Relaxed point defects in BeS (P63mc)

Each is one defect in a periodic cell, named by the atoms that it adds and removes. Nearby atoms may have rearranged, and its site needn't be the most stable one. Unless it was free, the lattice is the bulk crystal's, which may come from another functional.

Li in place of one Be atom (Be35LiS36, charge +1), relaxed in r2SCAN+rVV10:
72
Lattice="10.2795 0 0 5.1398 8.9023 0 0 0 11.3016" pbc="T T T"
Be 5.147 4.846 0.028
Be 11.986 5.065 0.002
Be 6.73 7.843 0.015
Be 13.833 7.819 0.014
Be 10.282 7.929 0.043
Be 3.691 2.171 0.17
Be 6.626 2.165 0.156
Li 10.201 2.486 0.248
S 3.418 1.96 2.145
S 6.867 1.961 2.142
S 5.141 4.905 2.123
S 11.99 4.948 2.107
S 8.568 4.952 2.107
S 6.835 7.905 2.107
S 10.281 7.914 2.128
S 13.725 7.898 2.104
S 10.279 1.976 2.334
Be 6.874 3.964 2.849
Be 5.145 6.903 2.827
Be 8.56 6.924 2.825
Be 12.005 6.919 2.824
Be 1.682 0.961 2.872
Be 5.146 0.969 2.872
Be 8.605 0.957 2.872
Be 3.413 3.964 2.851
Be 10.282 3.971 2.878
S 3.42 3.934 4.949
S 6.866 3.932 4.947
S 5.144 6.887 4.922
S 8.568 6.929 4.927
S 11.994 6.926 4.926
S 1.729 0.965 4.964
S 5.142 0.99 4.973
S 8.555 0.959 4.963
S 10.282 4.001 4.962
Be 10.276 1.997 5.581
Be 5.14 4.908 5.636
Be 8.554 4.96 5.645
Be 12.002 4.958 5.647
Be 6.844 7.881 5.628
Be 13.712 7.874 5.625
Be 3.411 1.955 5.682
Be 6.866 1.954 5.677
Be 10.278 7.903 5.651
S 10.267 2.048 7.671
S 8.53 4.974 7.745
S 12.018 4.966 7.747
S 6.816 7.87 7.727
S 13.731 7.856 7.722
S 3.379 1.927 7.823
S 6.888 1.927 7.816
S 5.137 4.863 7.751
S 10.276 7.906 7.773
Be 8.676 0.931 8.347
Be 1.589 0.943 8.363
Be 5.139 0.982 8.45
Be 10.275 4.055 8.423
Be 5.141 6.836 8.439
Be 3.409 3.924 8.455
Be 6.873 3.925 8.454
Be 8.545 6.949 8.468
Be 12.01 6.94 8.467
S 1.059 0.829 10.448
S 9.185 0.784 10.432
S 10.278 4.331 10.459
S 5.153 1.015 10.601
S 3.377 3.939 10.586
S 6.917 3.941 10.585
S 5.15 6.734 10.571
S 8.51 7.074 10.587
S 12.052 7.06 10.587
Be 8.574 5.08 11.3

Li in place of one Be atom (Be69LiS70, charge -1), relaxed in r2SCAN+rVV10:
140
Lattice="10.2795 5.9349 -5.6508 3.4265 11.8698 5.6508 11.9928 -2.9674 5.6508" pbc="T T T"
S 8.565 4.949 -3.538
S 11.991 4.952 -3.537
S 10.279 7.914 -3.405
Be 6.863 3.962 -2.826
Be 10.279 3.97 -2.831
Be 8.583 6.935 -2.8
Be 11.975 6.936 -2.798
S 1.844 0.917 -0.763
S 6.853 3.955 -0.709
S 10.275 3.964 -0.712
S 13.692 3.958 -0.713
S 17.093 3.955 -0.714
S 8.557 6.918 -0.681
S 12.004 6.917 -0.678
S 15.419 6.925 -0.708
S 10.28 9.904 -0.678
S 13.701 9.888 -0.708
S 11.994 12.858 -0.708
Be 3.439 1.956 -0.012
Be 6.868 1.977 0.004
Be 10.283 1.987 0.001
Be 13.709 1.982 0
Be 5.13 4.94 -0.002
Be 8.559 4.946 0.01
Be 11.987 4.944 0.014
Be 15.402 4.944 -0.001
Be 18.832 4.921 -0.015
Be 6.849 7.907 0.01
Be 10.279 7.913 0.007
Be 13.708 7.911 0.012
Be 17.143 7.906 -0.003
Be 8.562 10.877 0.014
Be 11.992 10.884 0.012
Be 15.413 10.877 0.002
Be 13.705 13.86 -0.003
S 5.132 -0.986 2.112
S 3.424 1.977 2.116
S 6.852 1.981 2.117
S 10.271 1.988 2.102
S 13.719 1.989 2.101
S 17.138 1.982 2.113
S 1.71 4.945 2.116
S 5.139 4.946 2.115
S 8.563 4.946 2.121
S 11.992 4.944 2.124
S 18.847 4.944 2.112
S 15.42 4.953 2.111
S 6.851 7.911 2.121
S 10.279 7.914 2.125
S 13.71 7.917 2.123
S 17.137 7.916 2.112
S 20.563 7.91 2.113
S 8.563 10.882 2.125
S 11.998 10.883 2.123
S 15.419 10.881 2.115
S 18.844 10.881 2.116
S 10.286 13.847 2.111
S 17.132 13.847 2.116
S 13.71 13.851 2.112
Be 5.131 0.996 2.826
Be 8.568 0.991 2.83
Be 11.996 1.019 2.837
Be 15.423 0.992 2.828
Be 3.419 3.953 2.821
Be 6.85 3.957 2.83
Be 10.275 3.956 2.836
Be 13.713 3.96 2.833
Be 17.141 3.964 2.825
Be 5.138 6.923 2.83
Be 8.564 6.924 2.833
Be 11.994 6.924 2.832
Be 15.427 6.927 2.828
Be 18.856 6.918 2.819
Be 6.85 9.889 2.836
Be 10.279 9.894 2.832
Be 13.71 9.895 2.838
Be 17.134 9.892 2.832
Be 20.559 9.877 2.824
Be 8.572 12.865 2.834
Be 11.999 12.865 2.828
Be 15.42 12.861 2.832
Be 18.846 12.86 2.827
Be 17.119 15.835 2.824
Be 22.273 6.905 2.853
S 10.149 -2.054 4.886
S 8.57 0.987 4.937
S 15.418 0.988 4.937
S 11.996 1.136 4.888
S 6.85 3.958 4.944
S 10.262 3.984 4.943
S 13.726 3.989 4.942
S 17.131 3.957 4.942
S 5.139 6.92 4.943
S 8.567 6.924 4.945
S 11.994 6.929 4.94
S 15.43 6.933 4.936
S 18.85 6.916 4.939
S 3.427 9.895 4.937
S 6.869 9.862 4.943
S 10.285 9.889 4.94
S 13.711 9.894 4.946
S 17.134 9.893 4.943
S 20.554 9.878 4.938
S 22.252 12.825 4.937
S 8.605 12.859 4.942
S 12.007 12.863 4.936
S 15.422 12.858 4.943
S 18.843 12.857 4.935
Li 11.991 -0.991 5.64
Be 10.296 1.995 5.638
Be 13.693 2 5.639
Be 11.993 4.946 5.649
Be 5.163 10.886 5.638
Be 8.567 10.88 5.649
Be 20.556 13.847 5.649
Be 23.957 13.849 5.636
Be 8.562 4.952 5.655
Be 15.426 4.959 5.654
Be 6.857 7.906 5.655
Be 10.281 7.914 5.656
Be 13.71 7.911 5.652
Be 17.142 7.912 5.651
Be 11.993 10.885 5.652
Be 15.422 10.882 5.683
Be 18.85 10.882 5.651
Be 22.262 10.867 5.65
S 11.991 4.938 7.763
S 15.421 4.944 7.767
S 10.279 7.913 7.767
S 13.705 7.899 7.752
S 17.136 7.902 7.752
S 11.979 10.887 7.752
S 15.421 10.882 7.786
S 18.862 10.887 7.752
Be 13.707 3.947 8.476
Be 11.994 6.916 8.479
Be 15.421 6.926 8.48
Be 10.272 9.898 8.479
Be 13.682 9.878 8.486
Be 17.16 9.88 8.487
